Relaxed surfaces of HfTi4N4 (C2/m)

Miller indices refer to the conventional cell with roughly a = 10.1 Å, b = 3.0 Å, c = 7.4 Å, beta = 119.5°. A slab's termination, or an adsorbate's site, needn't be the most stable one. Unless it was free, the lattice is the bulk crystal's, which may come from another functional.

A (31-2) slab (4 Hf, 16 N and 16 Ti atoms), relaxed in r2SCAN:
36
Lattice="6.7657 0 0 -0.0488 6.8125 0 0 0 21.6224" pbc="T T F"
N 2.075 0.746 7.492
N 6.032 2.106 7.51
N 0.689 4.74 7.511
N 4.633 6.076 7.519
Hf -0.026 6.8 7.596
Ti 4.063 1.206 7.722
Ti 1.278 2.747 7.711
Ti 5.469 4.139 7.705
Ti 2.628 5.558 7.682
Ti 2.045 0.699 9.674
N 4.012 1.365 9.737
N 1.372 2.744 9.722
N 5.373 4.13 9.673
N 6.71 6.782 9.704
Hf 6.081 2.042 9.762
Ti 3.339 3.337 9.828
Ti 0.665 4.81 9.765
Ti 4.673 6.161 9.772
Ti 1.353 2.825 11.794
Ti 0.02 0 11.85
Ti 4.027 1.352 11.858
N 6.086 2.032 11.949
N 3.32 3.418 11.9
Hf 5.377 4.12 11.86
N 0.681 4.797 11.885
Ti 2.648 5.463 11.949
N 4.7 6.192 11.919
Ti 2.065 0.604 13.94
Ti 5.989 2.023 13.917
Ti 3.415 3.415 13.911
Ti 0.63 4.956 13.901
Hf 4.67 6.174 14.027
N 0.06 0.086 14.104
N 4.003 1.422 14.111
N 5.427 4.055 14.112
N 2.618 5.415 14.131

A (31-2) slab with CO added as an adsorbate (1 C, 4 Hf, 16 N, 1 O and 16 Ti atoms), relaxed in r2SCAN with the first 18 atoms held:
38
Lattice="6.7657 0 0 -0.0488 6.8125 0 0 0 21.6224" pbc="T T F"
N 2.075 0.746 6.242
N 6.032 2.106 6.26
N 0.689 4.74 6.261
N 4.633 6.076 6.269
Hf -0.026 6.8 6.346
Ti 2.628 5.558 6.432
Ti 4.063 1.206 6.472
Ti 1.278 2.747 6.461
Ti 5.469 4.139 6.455
Ti 2.045 0.699 8.424
N 5.373 4.13 8.423
N 4.012 1.365 8.487
Hf 6.081 2.042 8.512
N 1.372 2.744 8.472
Ti 0.665 4.81 8.515
Ti 4.673 6.161 8.522
N 6.71 6.782 8.454
Ti 3.339 3.337 8.578
Ti 4.026 1.344 10.605
Ti 1.371 2.825 10.628
Hf 5.377 4.124 10.603
N 0.698 4.801 10.638
Ti -0.034 6.806 10.599
N 6.085 2.02 10.684
N 3.333 3.418 10.661
Ti 2.666 5.464 10.678
N 4.699 6.19 10.675
Ti 6.074 2.078 12.636
Ti 0.679 4.866 12.648
Ti 3.356 3.334 12.708
N 0.047 0.052 12.838
Ti 2.015 0.711 12.817
N 4.111 1.387 12.769
N 5.341 4.082 12.818
N 2.607 5.496 12.837
Hf 4.67 6.174 12.773
C 1.244 2.816 12.973
O 2.097 2.372 13.994

A (201) slab (3 Hf, 12 N and 12 Ti atoms), relaxed in r2SCAN:
27
Lattice="3.0579 0 0 1.5289 10.8721 0 0 0 23.2954" pbc="T T F"
Ti 1.529 8.475 7.687
N 3.058 7.182 7.793
N 3.058 4.314 8.341
Ti 1.529 5.79 8.366
Hf 1.529 2.83 8.699
N 3.058 1.259 8.909
Ti 3.058 10.73 9.254
N 1.529 9.198 9.497
Ti 3.058 7.762 9.886
Ti 3.058 4.599 10.537
N 1.529 3.169 10.758
Ti 3.058 1.715 11.09
N 1.529 0.252 11.299
Hf 1.529 9.585 11.648
N 3.058 8.046 11.996
Ti 1.529 6.583 12.205
N 3.058 5.129 12.538
Ti 1.529 3.699 12.759
Ti 1.529 0.536 13.41
N 1.529 9.972 13.798
Ti 3.058 8.44 14.041
N 1.529 7.039 14.387
Hf 3.058 5.468 14.596
Ti 3.058 2.508 14.929
N 1.529 3.984 14.955
N 1.529 1.116 15.503
Ti 1.529 10.695 15.609

A (201) slab with CO added as an adsorbate (1 C, 6 Hf, 24 N, 1 O and 24 Ti atoms), relaxed in r2SCAN with the first 28 atoms held:
56
Lattice="6.1158 0 0 1.5289 10.8721 0 0 0 23.2954" pbc="T T F"
Ti 1.529 8.475 6.437
Ti 4.587 8.475 6.437
N 3.058 7.182 6.543
N 6.116 7.182 6.543
N 3.058 4.314 7.091
N 6.116 4.314 7.091
Ti 1.529 5.79 7.116
Ti 4.587 5.79 7.116
Hf 1.529 2.83 7.449
Hf 4.587 2.83 7.449
N 3.058 1.259 7.659
N 6.116 1.259 7.659
Ti 3.058 10.73 8.004
Ti 6.116 10.73 8.004
N 1.529 9.198 8.247
N 4.587 9.198 8.247
Ti 3.058 7.762 8.636
Ti 6.116 7.762 8.636
Ti 3.058 4.599 9.287
Ti 6.116 4.599 9.287
N 1.529 3.169 9.508
N 4.587 3.169 9.508
Ti 3.058 1.715 9.84
Ti 6.116 1.715 9.84
N 1.529 0.252 10.049
N 4.587 0.252 10.049
Hf 1.529 9.585 10.398
Hf 4.587 9.585 10.398
N 3.058 8.049 10.728
N 6.116 8.056 10.742
Ti 1.539 6.597 10.944
Ti 4.575 6.598 10.946
N 3.06 5.141 11.283
N 6.113 5.14 11.285
Ti 1.528 3.72 11.496
Ti 4.588 3.71 11.5
Ti 1.529 0.552 12.134
Ti 4.587 0.549 12.176
N 1.528 9.995 12.573
N 4.588 9.996 12.574
Ti 6.116 8.417 12.742
N 1.504 7.036 13.096
N 4.612 7.036 13.095
Ti 3.058 8.586 13.134
Hf 3.058 5.504 13.332
Hf 6.116 5.463 13.341
Ti 3.077 2.515 13.65
Ti 6.095 2.507 13.65
N 1.535 3.994 13.68
N 4.581 3.995 13.7
N 1.529 1.171 14.137
N 4.587 1.096 14.259
Ti 1.61 10.681 14.464
Ti 4.505 10.683 14.466
C 3.059 9.154 14.952
O 3.057 10.045 15.93

A (201) slab with CO added as an adsorbate (1 C, 6 Hf, 24 N, 1 O and 24 Ti atoms), relaxed in r2SCAN with the first 28 atoms held:
56
Lattice="6.1158 0 0 1.5289 10.8721 0 0 0 23.2954" pbc="T T F"
Ti 1.529 8.475 6.437
Ti 4.587 8.475 6.437
N 3.058 7.182 6.543
N 6.116 7.182 6.543
N 3.058 4.314 7.091
N 6.116 4.314 7.091
Ti 1.529 5.79 7.116
Ti 4.587 5.79 7.116
Hf 1.529 2.83 7.449
Hf 4.587 2.83 7.449
N 3.058 1.259 7.659
N 6.116 1.259 7.659
Ti 3.058 10.73 8.004
Ti 6.116 10.73 8.004
N 1.529 9.198 8.247
N 4.587 9.198 8.247
Ti 3.058 7.762 8.636
Ti 6.116 7.762 8.636
Ti 3.058 4.599 9.287
Ti 6.116 4.599 9.287
N 1.529 3.169 9.508
N 4.587 3.169 9.508
Ti 3.058 1.715 9.84
Ti 6.116 1.715 9.84
N 1.529 0.252 10.049
N 4.587 0.252 10.049
Hf 1.529 9.585 10.398
Hf 4.587 9.585 10.398
N 6.11 8.051 10.738
N 3.062 8.056 10.764
Ti 1.534 6.586 10.935
Ti 4.566 6.597 10.952
N 3.054 5.136 11.281
N 6.109 5.137 11.282
Ti 1.526 3.709 11.498
Ti 4.586 3.704 11.502
Ti 1.524 0.557 12.123
Ti 4.615 0.521 12.192
N 4.584 10.007 12.546
N 1.542 9.965 12.584
Ti 6.107 8.42 12.72
N 1.499 7.014 13.046
N 4.588 7.048 13.141
Ti 3.062 8.549 13.051
Hf 3.048 5.489 13.327
Hf 6.11 5.467 13.336
Ti 3.095 2.52 13.658
Ti 6.108 2.512 13.67
N 1.533 3.993 13.686
N 4.585 3.989 13.696
N 1.533 1.172 14.154
N 4.622 1.096 14.282
Ti 1.63 10.693 14.448
Ti 4.49 10.705 14.434
O 2.2 8.636 15.067
C 3.269 9.374 15.105

A (201) slab (6 Hf, 24 N and 24 Ti atoms), relaxed in r2SCAN with the first 28 atoms held:
54
Lattice="6.1158 0 0 1.5289 10.8721 0 0 0 23.2954" pbc="T T F"
Ti 1.529 8.475 6.437
Ti 4.587 8.475 6.437
N 3.058 7.182 6.543
N 6.116 7.182 6.543
N 3.058 4.314 7.091
N 6.116 4.314 7.091
Ti 1.529 5.79 7.116
Ti 4.587 5.79 7.116
Hf 1.529 2.83 7.449
Hf 4.587 2.83 7.449
N 3.058 1.259 7.659
N 6.116 1.259 7.659
Ti 3.058 10.73 8.004
Ti 6.116 10.73 8.004
N 1.529 9.198 8.247
N 4.587 9.198 8.247
Ti 3.058 7.762 8.636
Ti 6.116 7.762 8.636
Ti 3.058 4.599 9.287
Ti 6.116 4.599 9.287
N 1.529 3.169 9.508
N 4.587 3.169 9.508
Ti 3.058 1.715 9.84
Ti 6.116 1.715 9.84
N 1.529 0.252 10.049
N 4.587 0.252 10.049
Hf 1.529 9.585 10.398
Hf 4.587 9.585 10.398
N 3.058 8.045 10.745
N 6.116 8.046 10.746
Ti 1.529 6.581 10.958
Ti 4.587 6.581 10.959
N 3.057 5.127 11.289
N 6.116 5.128 11.288
Ti 1.528 3.699 11.51
Ti 4.587 3.7 11.509
Ti 1.529 0.536 12.161
Ti 4.587 0.538 12.16
N 1.526 9.971 12.549
N 4.589 9.971 12.549
Ti 3.058 8.439 12.79
Ti 6.116 8.438 12.791
N 1.528 7.04 13.136
N 4.586 7.039 13.136
Hf 3.057 5.467 13.348
Hf 6.116 5.467 13.348
Ti 3.056 2.511 13.681
Ti 6.115 2.511 13.681
N 1.528 3.986 13.712
N 4.587 3.985 13.709
N 1.528 1.117 14.253
N 4.586 1.119 14.251
Ti 1.528 10.697 14.358
Ti 4.587 10.697 14.358

A (101) slab (4 Hf, 16 N and 16 Ti atoms), relaxed in r2SCAN:
36
Lattice="3.0579 0 0 0 15.222 0 0 0 21.5192" pbc="T T F"
N 0 3.125 7.526
N 0 6.108 7.542
N 0 12.171 7.456
N 0 15.208 7.503
Hf 1.529 1.586 7.6
Ti 1.529 10.829 7.635
Ti 1.529 7.406 7.681
Ti 1.529 13.718 7.677
Ti 1.529 4.587 7.817
N 1.529 7.646 9.618
N 1.529 10.624 9.644
Ti 0 0.051 9.702
N 1.529 1.53 9.683
Ti 0 6.169 9.73
Hf 0 12.216 9.722
N 1.529 13.794 9.689
Ti 0 2.984 9.752
Ti 0 9.151 9.755
Ti 1.529 1.625 11.768
N 0 3.08 11.836
Ti 1.529 4.559 11.818
N 0 6.038 11.83
Hf 1.529 7.616 11.797
Ti 1.529 10.68 11.764
Ti 1.529 13.662 11.79
N 0 9.207 11.876
N 0 12.185 11.901
Ti 0 0.022 13.702
Ti 0 6.114 13.842
Ti 0 12.425 13.838
Hf 0 3.024 13.919
Ti 0 9.003 13.884
N 1.529 1.484 13.993
N 1.529 4.624 14.016
N 1.529 13.723 13.977
N 1.529 7.661 14.063

A (101) slab with CO added as an adsorbate (1 C, 8 Hf, 32 N, 1 O and 32 Ti atoms), relaxed in r2SCAN with the first 36 atoms held:
74
Lattice="6.1158 0 0 0 15.222 0 0 0 21.5192" pbc="T T F"
N 0 12.171 6.206
N 3.058 12.171 6.206
Hf 1.529 1.586 6.35
Hf 4.587 1.586 6.35
N 0 3.125 6.276
N 3.058 3.125 6.276
N 0 6.108 6.292
N 3.058 6.108 6.292
N 0 15.208 6.253
N 3.058 15.208 6.253
Ti 1.529 7.406 6.431
Ti 4.587 7.406 6.431
Ti 1.529 10.829 6.385
Ti 4.587 10.829 6.385
Ti 1.529 13.718 6.427
Ti 4.587 13.718 6.427
Ti 1.529 4.587 6.567
Ti 4.587 4.587 6.567
N 1.529 1.53 8.433
N 4.587 1.53 8.433
N 1.529 7.646 8.368
N 4.587 7.646 8.368
N 1.529 10.624 8.394
N 4.587 10.624 8.394
N 1.529 13.794 8.439
N 4.587 13.794 8.439
Ti 0 0.051 8.452
Ti 3.058 0.051 8.452
Ti 0 2.984 8.502
Ti 3.058 2.984 8.502
Ti 0 6.169 8.48
Ti 3.058 6.169 8.48
Ti 0 9.151 8.505
Ti 3.058 9.151 8.505
Hf 0 12.216 8.472
Hf 3.058 12.216 8.472
Ti 1.527 1.63 10.514
Ti 4.587 1.624 10.516
Hf 1.532 7.616 10.534
Ti 4.576 10.687 10.514
Ti 1.535 13.661 10.533
N 3.056 3.077 10.588
N 6.114 3.077 10.585
Ti 1.528 4.562 10.57
Ti 4.586 4.563 10.565
N 6.115 6.047 10.586
N 3.06 6.052 10.59
Hf 4.585 7.63 10.56
N 0.005 9.205 10.622
N 3.056 9.199 10.63
Ti 1.539 10.698 10.598
N 6.115 12.191 10.641
Ti 4.582 13.645 10.561
N 3.058 12.197 10.653
Ti 6.102 0.009 12.441
Ti 3.066 15.212 12.451
Ti 3.07 6.119 12.599
Ti 6.1 6.108 12.588
Ti 0.045 9.047 12.616
Ti 2.989 12.327 12.648
Ti 0.041 12.389 12.585
N 1.528 1.477 12.732
N 4.585 1.476 12.742
Hf 3.056 3.014 12.669
Hf 6.114 3.016 12.666
Ti 2.991 9.1 12.686
N 1.534 13.735 12.688
N 4.566 13.692 12.726
N 1.528 4.622 12.765
N 4.584 4.624 12.771
N 1.532 7.638 12.778
N 4.566 7.667 12.808
C 1.422 10.701 12.942
O 2.572 10.706 13.827
